Relaxed structures from a DFT study of these cases:
- solid Hf(C11H19O4)2(OtBu)2 (C11H19O4 has SMILES CC(C)(C)OC(=O)C=C([O-])OC(C)(C)C); molecular crystal, 4 formula units per primitive cell, hypothetical packing copied from the Zr analogue, an ordered model of a disordered crystal
- gaseous Hf(C11H19O4)2(OtBu)2 (C11H19O4 has SMILES CC(C)(C)OC(=O)C=C([O-])OC(C)(C)C); 4 formula units per primitive cell, hypothetical packing copied from the Zr analogue, an ordered model of a disordered crystal

They can include metastable forms, forms that only their symmetry keeps from distorting, and reference structures, such as a clean host or a free molecule. Many lattices were held, and may come from another functional.

The crystal (HfC30H56O10), relaxed in rev-vdW-DF2 with the lattice free:
{"group": "P-1", "cell": {"a": 13.74, "b": 15.913, "c": 16.819, "alpha": 84.68, "beta": 88.56, "gamma": 84.5}, "sites": [["C", "2i", 0.0032, 0.7515, 0.9123], ["C", "2i", 0.0044, 0.7414, 0.5727], ["C", "2i", 0.0134, 0.82, 0.843], ["C", "2i", 0.0147, 0.4053, 0.8344], ["C", "2i", 0.015, 0.6628, 0.8824], ["C", "2i", 0.0179, 0.6601, 0.6293], ["C", "2i", 0.048, 0.2744, 0.5032], ["C", "2i", 0.0497, 0.3988, 0.6882], ["C", "2i", 0.0519, 0.2628, 0.777], ["C", "2i", 0.052, 0.1878, 0.3846], ["C", "2i", 0.0695, 0.9493, 0.2881], ["C", "2i", 0.0715, 0.356, 0.7716], ["C", "2i", 0.0776, 0.7591, 0.9772], ["C", "2i", 0.1114, 0.9979, 0.5432], ["C", "2i", 0.1413, 0.9309, 0.1512], ["C", "2i", 0.1586, 0.9147, 0.2409], ["C", "2i", 0.1722, 0.0151, 0.8838], ["C", "2i", 0.1902, 0.4776, 0.5057], ["C", "2i", 0.1905, 0.777, 0.3242], ["C", "2i", 0.1915, 0.5161, 0.0275], ["C", "2i", 0.2057, 0.6891, 0.3211], ["C", "2i", 0.2218, 0.9774, 0.5513], ["C", "2i", 0.2252, 0.6334, 0.39], ["C", "2i", 0.229, 0.3319, 0.8432], ["C", "2i", 0.2363, 0.4534, 0.1671], ["C", "2i", 0.2516, 0.9869, 0.6369], ["C", "2i", 0.2526, 0.9502, 0.2629], ["C", "2i", 0.2555, 0.4476, 0.0775], ["C", "2i", 0.2585, 0.5531, 0.7216], ["C", "2i", 0.2682, 0.483, 0.4396], ["C", "2i", 0.2752, 0.4039, 0.3943], ["C", "2i", 0.277, 0.6909, 0.7828], ["C", "2i", 0.2774, 0.0344, 0.4913], ["C", "2i", 0.2838, 0.999, 0.8852], ["C", "2i", 0.3072, 0.1868, 0.2973], ["C", "2i", 0.3103, 0.0668, 0.0086], ["C", "2i", 0.3162, 0.9092, 0.8642], ["C", "2i", 0.3289, 0.6095, 0.7542], ["C", "2i", 0.3294, 0.3397, 0.8376], ["C", "2i", 0.3348, 0.0641, 0.8308], ["C", "2i", 0.3385, 0.2404, 0.6433], ["C", "2i", 0.3402, 0.7079, 0.124], ["C", "2i", 0.3546, 0.1229, 0.1319], ["C", "2i", 0.364, 0.4542, 0.0571], ["C", "2i", 0.3642, 0.0592, 0.0794], ["C", "2i", 0.368, 0.4974, 0.4713], ["C", "2i", 0.3834, 0.6768, 0.623], ["C", "2i", 0.3909, 0.5614, 0.8208], ["C", "2i", 0.3939, 0.3057, 0.8987], ["C", "2i", 0.4085, 0.1678, 0.2601], ["C", "2i", 0.426, 0.7038, 0.9905], ["C", "2i", 0.4294, 0.7325, 0.0745], ["C", "2i", 0.4384, 0.8273, 0.0741], ["C", "2i", 0.4481, 0.2255, 0.6256], ["C", "2i", 0.4505, 0.2475, 0.2222], ["C", "2i", 0.4578, 0.7318, 0.4971], ["C", "2i", 0.465, 0.6875, 0.5732], ["C", "2i", 0.4781, 0.1202, 0.3217], ["C", "2i", 0.4813, 0.1307, 0.6297], ["C", "2i", 0.4938, 0.7276, 0.3194], ["H", "2i", 0.0036, 0.6145, 0.9322], ["H", "2i", 0.0041, 0.9191, 0.2732], ["H", "2i", 0.0043, 0.8833, 0.8655], ["H", "2i", 0.0071, 0.3264, 0.5324], ["H", "2i", 0.0097, 0.1736, 0.3335], ["H", "2i", 0.0249, 0.7419, 0.2376], ["H", "2i", 0.0284, 0.6023, 0.3245], ["H", "2i", 0.0292, 0.3763, 0.8952], ["H", "2i", 0.0337, 0.4713, 0.8298], ["H", "2i", 0.0399, 0.3416, 0.1633], ["H", "2i", 0.0439, 0.1832, 0.201], ["H", "2i", 0.0519, 0.217, 0.5455], ["H", "2i", 0.0532, 0.3615, 0.3504], ["H", "2i", 0.0556, 0.0181, 0.2719], ["H", "2i", 0.0587, 0.6714, 0.6823], ["H", "2i", 0.0591, 0.6091, 0.5989], ["H", "2i", 0.0641, 0.5934, 0.1769], ["H", "2i", 0.0642, 0.1298, 0.4253], ["H", "2i", 0.0655, 0.8222, 0.9999], ["H", "2i", 0.0658, 0.2312, 0.8371], ["H", "2i", 0.0674, 0.4651, 0.6835], ["H", "2i", 0.0696, 0.7108, 0.0276], ["H", "2i", 0.073, 0.9547, 0.5853], ["H", "2i", 0.0749, 0.903, 0.135], ["H", "2i", 0.0809, 0.9385, 0.3527], ["H", "2i", 0.0855, 0.812, 0.8129], ["H", "2i", 0.0881, 0.0637, 0.5556], ["H", "2i", 0.0883, 0.6485, 0.8561], ["H", "2i", 0.0894, 0.989, 0.4823], ["H", "2i", 0.0931, 0.3652, 0.643], ["H", "2i", 0.0987, 0.2293, 0.7333], ["H", "2i", 0.1135, 0.5101, 0.0414], ["H", "2i", 0.1179, 0.4732, 0.4802], ["H", "2i", 0.1229, 0.2914, 0.4895], ["H", "2i", 0.1234, 0.2068, 0.3623], ["H", "2i", 0.1323, 0.9997, 0.1338], ["H", "2i", 0.1394, 0.9724, 0.9302], ["H", "2i", 0.1466, 0.001, 0.8253], ["H", "2i", 0.1469, 0.0808, 0.8937], ["H", "2i", 0.1531, 0.7507, 0.9533], ["H", "2i", 0.1589, 0.4462, 0.1821], ["H", "2i", 0.1864, 0.5328, 0.5406], ["H", "2i", 0.2035, 0.6632, 0.2636], ["H", "2i", 0.204, 0.9031, 0.1173], ["H", "2i", 0.2041, 0.3961, 0.3685], ["H", "2i", 0.2041, 0.5087, 0.9634], ["H", "2i", 0.2081, 0.5803, 0.0391], ["H", "2i", 0.2084, 0.42, 0.546], ["H", "2i", 0.2088, 0.5308, 0.7698], ["H", "2i", 0.2138, 0.9428, 0.6788], ["H", "2i", 0.2149, 0.5875, 0.6731], ["H", "2i", 0.2235, 0.7222, 0.7397], ["H", "2i", 0.2314, 0.0522, 0.6526], ["H", "2i", 0.2392, 0.675, 0.84], ["H", "2i", 0.247, 0.0187, 0.2448], ["H", "2i", 0.2544, 0.5146, 0.1859], ["H", "2i", 0.2549, 0.0269, 0.4302], ["H", "2i", 0.2567, 0.2235, 0.2547], ["H", "2i", 0.2628, 0.1018, 0.502], ["H", "2i", 0.2659, 0.9397, 0.3273], ["H", "2i", 0.2728, 0.7388, 0.096], ["H", "2i", 0.2763, 0.1276, 0.3194], ["H", "2i", 0.2803, 0.8626, 0.9046], ["H", "2i", 0.2814, 0.4024, 0.2016], ["H", "2i", 0.2958, 0.9019, 0.8025], ["H", "2i", 0.2967, 0.2095, 0.6011], ["H", "2i", 0.297, 0.3475, 0.4353], ["H", "2i", 0.299, 0.4967, 0.6993], ["H", "2i", 0.3141, 0.129, 0.8464], ["H", "2i", 0.3141, 0.0598, 0.7686], ["H", "2i", 0.3144, 0.2236, 0.3489], ["H", "2i", 0.3144, 0.3087, 0.6383], ["H", "2i", 0.3157, 0.9208, 0.2303], ["H", "2i", 0.322, 0.2144, 0.7045], ["H", "2i", 0.3293, 0.4087, 0.3451], ["H", "2i", 0.3307, 0.7355, 0.7935], ["H", "2i", 0.331, 0.9722, 0.6435], ["H", "2i", 0.3369, 0.6387, 0.1285], ["H", "2i", 0.343, 0.7278, 0.1848], ["H", "2i", 0.3432, 0.5384, 0.87], ["H", "2i", 0.3568, 0.0162, 0.4954], ["H", "2i", 0.357, 0.7309, 0.9624], ["H", "2i", 0.3594, 0.3687, 0.7825], ["H", "2i", 0.364, 0.5533, 0.5054], ["H", "2i", 0.3718, 0.8629, 0.0491], ["H", "2i", 0.3782, 0.4502, 0.9927], ["H", "2i", 0.3878, 0.5144, 0.0737], ["H", "2i", 0.3953, 0.4413, 0.5106], ["H", "2i", 0.396, 0.8958, 0.8696], ["H", "2i", 0.4001, 0.2832, 0.1789], ["H", "2i", 0.4087, 0.4018, 0.0899], ["H", "2i", 0.4118, 0.0018, 0.0948], ["H", "2i", 0.4146, 0.74, 0.329], ["H", "2i", 0.4148, 0.0502, 0.8348], ["H", "2i", 0.4211, 0.5055, 0.4216], ["H", "2i", 0.4282, 0.6343, 0.9932], ["H", "2i", 0.4345, 0.5062, 0.7989], ["H", "2i", 0.44, 0.8805, 0.3832], ["H", "2i", 0.4407, 0.0999, 0.5867], ["H", "2i", 0.4409, 0.6029, 0.844], ["H", "2i", 0.446, 0.844, 0.1357], ["H", "2i", 0.4493, 0.0609, 0.3467], ["H", "2i", 0.45, 0.8953, 0.7062], ["H", "2i", 0.4642, 0.3417, 0.4067], ["H", "2i", 0.4649, 0.2884, 0.269], ["H", "2i", 0.466, 0.1013, 0.69], ["H", "2i", 0.4796, 0.7695, 0.8084], ["H", "2i", 0.4863, 0.3414, 0.6709], ["H", "2i", 0.4875, 0.7247, 0.9533], ["H", "2i", 0.4878, 0.1601, 0.3705], ["H", "2i", 0.4881, 0.2524, 0.7432], ["H", "2i", 0.499, 0.1527, 0.9624], ["Hf", "2i", 0.2242, 0.2568, 0.0219], ["Hf", "2i", 0.2285, 0.7786, 0.5083], ["O", "2i", 0.0923, 0.2348, 0.0546], ["O", "2i", 0.0979, 0.7669, 0.5496], ["O", "2i", 0.1707, 0.8206, 0.2529], ["O", "2i", 0.1782, 0.363, 0.7777], ["O", "2i", 0.1839, 0.2975, 0.9039], ["O", "2i", 0.1938, 0.8166, 0.3873], ["O", "2i", 0.2304, 0.3675, 0.0582], ["O", "2i", 0.2308, 0.6552, 0.4606], ["O", "2i", 0.2374, 0.5508, 0.376], ["O", "2i", 0.2458, 0.892, 0.535], ["O", "2i", 0.2541, 0.1313, 0.9826], ["O", "2i", 0.2951, 0.7077, 0.6084], ["O", "2i", 0.3014, 0.1938, 0.1206], ["O", "2i", 0.3208, 0.9973, 0.9676], ["O", "2i", 0.3699, 0.2682, 0.9655], ["O", "2i", 0.3791, 0.7659, 0.4648], ["O", "2i", 0.404, 0.6292, 0.6922], ["O", "2i", 0.4057, 0.1052, 0.1997], ["O", "2i", 0.4554, 0.2641, 0.542], ["O", "2i", 0.4888, 0.316, 0.8802]]}

A free molecule (30 C, 56 H, 1 Hf and 10 O atoms), relaxed in rev-vdW-DF2:
97
pbc="F F F"
H 3.925 -0.793 1.374
H -3.183 0.029 2.928
H 4.37 -4.7 -0.686
H 5.229 -3.61 -1.811
H 4.208 -4.93 -2.451
H 2.149 -1.826 -3.042
H 2.988 -3.194 -3.827
H 3.937 -1.864 -3.115
H 0.922 -3.388 -1.438
H 1.861 -4.491 -0.389
H 1.706 -4.836 -2.131
H 3.216 1.81 4.854
H 2.654 3.505 4.783
H 4.024 2.972 3.765
H 0.907 0.932 4.283
H 0.012 1.593 2.884
H 0.331 2.618 4.31
H 1.163 3.26 1.333
H 2.861 3.735 1.641
H 1.557 4.366 2.68
H -1.294 -3.362 5.006
H -0.81 -4.899 4.233
H -2.442 -4.229 3.949
H 0.677 -2.136 4
H 1.022 -2.259 2.25
H 1.212 -3.686 3.304
H -0.621 -3.508 0.735
H -2.1 -4.226 1.436
H -0.516 -4.992 1.726
H -4.292 4.273 2.533
H -5.486 3.552 1.419
H -4.702 5.103 1.005
H -4.706 2.473 -0.747
H -2.996 2.618 -1.252
H -4.041 4.066 -1.191
H -1.828 4.226 1.951
H -2.225 5.145 0.475
H -1.294 3.628 0.35
H -0.456 3.947 -2.425
H 0.761 4.026 -1.119
H 1.154 4.659 -2.744
H 2.964 1.311 -2.475
H 2.747 2.472 -1.138
H 3.24 3.056 -2.756
H 1.273 1.222 -4.362
H 1.485 2.966 -4.701
H -0.141 2.31 -4.346
H -0.949 -1.066 -4.452
H -0.422 -2.606 -3.716
H -1.901 -2.559 -4.721
H -3.893 -0.552 -2.171
H -2.994 0.132 -3.554
H -4.01 -1.325 -3.781
H -1.696 -3.576 -1.76
H -3.229 -3.565 -2.681
H -3.12 -2.719 -1.107
O 3.396 -2.326 -0.551
O 2.771 1.187 2.403
O -1.727 -2.01 2.866
O -3.365 2.104 1.52
O 1.471 -1.16 -0.86
O 1.119 0.936 0.86
O -0.721 -1.155 1.014
O -1.69 1.286 0.22
O 0.393 1.502 -1.888
O -1.305 -0.945 -1.841
C 2.561 -1.324 -0.199
C 2.225 0.539 1.348
C -1.595 -1.041 1.932
C -2.47 1.136 1.232
C 2.986 -0.551 0.884
C -2.483 0.039 2.097
C 4.301 -4.179 -1.653
C 3.031 -2.477 -2.992
C 1.809 -4.03 -1.387
C 3.054 2.67 4.189
C 0.747 1.829 3.664
C 1.899 3.485 2.114
C -1.383 -3.971 4.094
C 0.604 -2.788 3.115
C -1.032 -4.025 1.61
C -4.547 4.121 1.474
C -3.808 3.108 -0.701
C -2.105 4.132 0.89
C 0.618 3.865 -2.199
C 2.614 2.324 -2.221
C 0.928 2.233 -4.096
C -1.301 -1.999 -3.985
C -3.333 -0.805 -3.085
C -2.572 -2.966 -2.03
C 3.092 -3.247 -1.673
C 2.073 2.309 3.076
C -0.849 -3.205 2.887
C -3.426 3.374 0.756
C 1.135 2.477 -2.597
C -2.123 -1.678 -2.731
Hf -0.194 0.116 -0.68

A free molecule (30 C, 56 H, 1 Hf and 10 O atoms), relaxed in rev-vdW-DF2:
97
pbc="F F F"
H -2.145 -0.463 3.626
H 4.176 -0.929 -0.11
H -4.581 2.591 1.152
H -3.139 2.785 0.111
H -3.999 4.221 0.731
H -0.842 3.859 2.899
H -1.669 5.012 1.819
H -0.933 3.531 1.142
H -2.955 3.839 4.306
H -4.501 3.315 3.583
H -3.808 4.906 3.154
H -0.024 -4.26 4.31
H 0.037 -5.634 3.168
H -1.53 -4.881 3.581
H 1.602 -2.914 2.908
H 1.33 -2.717 1.152
H 1.733 -4.321 1.822
H -0.816 -3.612 0.107
H -2.047 -4.401 1.139
H -0.537 -5.26 0.74
H 4.636 0.584 3.962
H 4.067 2.166 4.568
H 5.023 2.075 3.06
H 2.281 -0.34 3.931
H 0.962 0.568 3.131
H 1.719 1.207 4.614
H 1.514 2.709 1.851
H 3.211 3.26 1.734
H 2.321 3.442 3.269
H 4.015 -4.204 -3.032
H 4.353 -2.856 -4.152
H 3.218 -4.151 -4.631
H 2.604 -1.046 -4.518
H 0.961 -1.243 -3.841
H 1.542 -2.342 -5.124
H 1.788 -4.333 -1.841
H 0.989 -4.361 -3.435
H 0.494 -3.154 -2.219
H -3.341 -1.961 -0.183
H -4.103 -0.367 -0.433
H -4.798 -1.82 -1.211
H -2.975 0.031 -3.998
H -3.893 0.799 -2.674
H -4.576 -0.616 -3.529
H -2.06 -3.061 -2.057
H -1.875 -2.231 -3.629
H -3.451 -2.942 -3.172
H 1.983 1.879 -3.449
H 0.377 2.084 -4.203
H 1.536 3.448 -4.183
H 1.248 3.985 -0.424
H 2.485 2.974 -1.22
H 2.077 4.582 -1.892
H -1.392 3.491 -3.05
H -0.291 4.901 -2.992
H -1.027 4.275 -1.487
O -2.574 1.849 2.728
O -1.022 -2.515 2.713
O 3.402 0.602 1.711
O 3.068 -2.017 -2.087
O -1.473 1.243 0.835
O -0.61 -1.354 0.802
O 1.343 0.617 0.739
O 1.137 -0.977 -1.491
O -1.777 -0.437 -1.692
O 0.106 1.879 -1.591
C -1.907 0.925 2.003
C -1.099 -1.383 1.976
C 2.55 0.21 0.736
C 2.385 -1.193 -1.265
C -1.751 -0.317 2.624
C 3.13 -0.651 -0.215
C -3.679 3.196 0.972
C -1.475 3.943 2.002
C -3.565 3.86 3.391
C -0.465 -4.682 3.395
C 1.179 -3.387 2.008
C -0.967 -4.272 0.97
C 4.253 1.57 3.662
C 1.91 0.665 3.674
C 2.464 2.789 2.392
C 3.572 -3.54 -3.788
C 1.837 -1.779 -4.224
C 1.35 -3.702 -2.63
C -3.858 -1.325 -0.918
C -3.647 -0.164 -3.148
C -2.565 -2.412 -2.79
C 1.155 2.588 -3.61
C 1.665 3.687 -1.399
C -0.604 3.987 -2.462
C -2.807 3.226 2.227
C -0.297 -3.714 2.226
C 2.96 1.423 2.864
C 2.407 -2.753 -3.193
C -2.956 -1.083 -2.134
C 0.578 3.032 -2.26
Hf -0.325 0.265 -0.632
